Relaxed structures from a DFT study of the etch step (*O)3SiF + COF2(g) → (*O)2SiF2 + *OCOF (COF2 breaking the Si-O back bond) on amorphous SiO2 with 4.1 OH per nm²

They can include metastable forms, forms that only their symmetry keeps from distorting, and reference structures, such as a clean host or a free molecule. Many lattices were held, and may come from another functional. Learned potentials proposed many of the starting structures, and made any amorphous part.

A slab (1 C, 3 F, 11 H, 60 O and 29 Si atoms), relaxed in r2SCAN+rVV10 with the first 34 atoms held:
104
Lattice="12.0481 0 0 -0.1842 12.0409 0 0 0 25" pbc="T T F"
H 6.495 8.504 6
H 1.397 2.37 6.221
H 5.891 4.253 6.189
H 11.44 11.547 6.235
O 0.269 11.591 6.618
O 0.771 2.226 6.933
O 8.161 3.645 7.092
H 10.633 4.226 7.212
Si 6.606 3.958 7.436
Si 6.571 8.685 7.449
Si 0.771 0.764 7.654
O 7.192 10.182 7.744
H 2.94 4.14 7.884
Si 9.444 3.98 8.027
O 5.941 2.668 8.148
O 7.549 7.546 8.092
O 5.076 8.57 8.086
O 2.237 0.405 8.21
O 6.488 5.182 8.481
O 9.145 0.083 8.704
O 11.695 0.874 8.784
O 9.067 5.368 8.81
O 3.884 10.753 8.875
O 9.703 2.679 8.951
Si 7.654 6.183 8.968
Si 7.948 10.878 9.001
Si 3.326 0.06 9.347
Si 10.2 1.178 9.301
Si 4.285 9.267 9.312
O 8.806 9.659 9.647
O 2.968 8.441 9.835
O 6.863 11.426 10.101
O 5.329 9.28 10.562
O 2.308 11.819 10.685
Si 2.951 4.274 9.35
O 2.983 5.87 9.496
Si 5.342 2.517 9.641
O 4.482 1.148 9.66
O 4.321 3.704 10.005
O 1.72 3.578 10.177
O 7.334 6.437 10.534
Si 2.869 7.024 10.595
O 6.595 2.652 10.659
O 10.27 1.062 10.908
Si 9.255 9.491 11.201
O 1.454 6.791 11.348
O 10.799 9.875 11.423
O 4.17 7.044 11.577
Si 1.277 3.264 11.719
O 9.005 7.999 11.728
Si 7.15 11.514 11.71
O 11.706 3.112 11.772
O 9.019 3.161 11.904
Si 4.991 8.416 11.924
Si 10.37 2.238 12.023
Si 7.527 2.511 11.966
Si 7.677 7.102 11.964
Si 2.036 0.268 12.147
O 7.813 0.941 12.15
O 8.348 10.507 12.071
O 1.992 1.893 12.242
O 0.347 11.762 12.307
O 6.442 8.028 12.497
O 1.702 4.528 12.661
Si 11.633 10.395 12.697
O 5.932 11.222 12.741
Si 1.232 6.086 12.799
O 4.027 9.259 12.903
O 7.965 6.041 13.137
O 0.582 9.208 13.125
O 6.722 3.059 13.261
O 2.774 11.605 13.272
O 11.762 6.155 13.362
O 10.427 1.542 13.485
O 2.079 7.055 13.81
O 10.663 10.901 13.914
Si 3.429 10.299 13.99
F 4.388 2.434 14.223
Si 1.316 8.404 14.348
Si 6.029 11.366 14.382
Si 10.825 0.364 14.504
Si 5.936 2.388 14.489
Si 8.288 6.386 14.71
O 9.732 7.13 14.748
O 6.415 0.888 14.776
Si 11.252 6.612 14.865
O 2.383 9.472 14.925
O 4.617 10.831 14.94
O 7.203 10.446 14.997
H 7.129 8.258 15.218
O 0.164 0.642 15.273
O 0.161 7.858 15.343
H 8.024 10.869 15.285
O 7.152 7.306 15.383
O 8.476 5 15.532
O 9.541 0.247 15.594
H 0.37 1.53 15.577
F 6.216 3.268 15.77
H 7.702 4.512 15.835
O 11.382 5.379 15.901
H 10.545 4.94 16.109
F 9.976 2.258 16.366
C 9.161 1.171 16.457
O 8.258 1.124 17.214

A slab (1 C, 3 F, 11 H, 60 O and 29 Si atoms), relaxed in r2SCAN+rVV10 with the first 34 atoms held:
104
Lattice="12.0481 0 0 -0.1842 12.0409 0 0 0 25" pbc="T T F"
H 6.495 8.504 6
H 1.397 2.37 6.221
H 5.891 4.253 6.189
H 11.44 11.547 6.236
O 0.269 11.59 6.618
O 0.771 2.226 6.933
O 8.161 3.645 7.092
H 10.634 4.226 7.212
Si 6.606 3.958 7.436
Si 6.571 8.685 7.449
Si 0.771 0.764 7.654
O 7.192 10.182 7.744
H 2.94 4.14 7.884
Si 9.444 3.98 8.027
O 5.941 2.668 8.148
O 7.549 7.546 8.092
O 5.076 8.57 8.086
O 2.237 0.405 8.21
O 6.488 5.182 8.481
O 9.145 0.083 8.704
O 11.695 0.874 8.784
O 9.067 5.368 8.81
O 3.884 10.753 8.875
O 9.703 2.679 8.951
Si 7.654 6.183 8.968
Si 7.948 10.878 9
Si 3.326 0.06 9.346
Si 10.2 1.178 9.301
Si 4.285 9.267 9.312
O 8.806 9.659 9.647
O 2.968 8.441 9.835
O 6.863 11.426 10.101
O 5.329 9.28 10.562
O 2.308 11.819 10.685
Si 2.934 4.275 9.35
O 2.965 5.871 9.493
Si 5.33 2.525 9.636
O 4.485 1.149 9.66
O 4.305 3.707 10.004
O 1.704 3.585 10.182
O 7.358 6.459 10.534
O 6.586 2.706 10.648
Si 2.863 7.024 10.592
O 10.254 1.037 10.905
Si 9.287 9.527 11.195
O 1.449 6.8 11.351
O 10.839 9.885 11.383
O 4.167 7.035 11.571
Si 1.283 3.254 11.729
Si 7.152 11.512 11.715
O 11.72 3.064 11.794
O 9.006 8.05 11.761
Si 7.544 2.529 11.922
O 9.045 3.133 11.88
Si 4.987 8.411 11.92
Si 10.384 2.187 12.046
Si 7.695 7.125 11.964
O 8.428 10.596 12.044
Si 2.05 0.279 12.15
O 7.694 0.967 12.178
O 2.043 1.906 12.236
O 0.355 11.798 12.303
O 6.434 8.008 12.504
O 1.696 4.534 12.663
Si 11.644 10.424 12.675
Si 1.217 6.089 12.794
O 5.998 11.084 12.764
O 4.012 9.238 12.902
O 8.004 6.033 13.103
O 0.622 9.238 13.065
O 6.87 3.265 13.248
F 4.999 2.107 13.268
O 2.788 11.609 13.274
O 11.745 6.148 13.361
O 10.395 1.478 13.485
O 2.046 7.056 13.828
C 5.785 2.984 13.928
O 10.667 10.866 13.894
Si 3.438 10.303 13.985
Si 1.296 8.439 14.313
Si 6.16 10.994 14.403
Si 10.731 0.314 14.558
Si 8.293 6.158 14.699
Si 11.308 6.57 14.899
O 9.735 6.86 14.92
H 7.061 8.916 14.889
O 2.369 9.489 14.919
O 7.19 9.883 14.913
O 4.644 10.789 14.936
O 6.936 0.355 14.981
O 5.489 3.43 14.986
O 0.081 0.752 15.254
O 7.131 7.169 15.28
O 0.102 7.932 15.289
H 7.539 4.186 15.491
O 8.32 4.751 15.463
O 9.537 0.245 15.642
H 0.381 0.271 16.029
O 11.611 5.385 15.954
Si 8.059 0.631 16.105
H 0.467 5.184 16.202
H 6.995 7.131 16.232
F 7.982 2.167 16.44
F 7.545 11.897 17.431
